Relaxed crystal structures

NbBe2 (Fd-3m), relaxed in PBE:
{"group": "Fd-3m", "origin": 2, "cell": {"a": 6.531}, "sites": [["Nb", "8a", 0.125, 0.125, 0.125], ["Be", "16d", 0.5, 0.5, 0.5]]}
